Relaxed crystal structures

LiMnSb (F-43m), relaxed in r2SCAN+rVV10:
{"group": "F-43m", "cell": {"a": 6.349}, "sites": [["Sb", "4a", 0, 0, 0], ["Li", "4b", 0.5, 0.5, 0.5], ["Mn", "4c", 0.25, 0.25, 0.25]]}
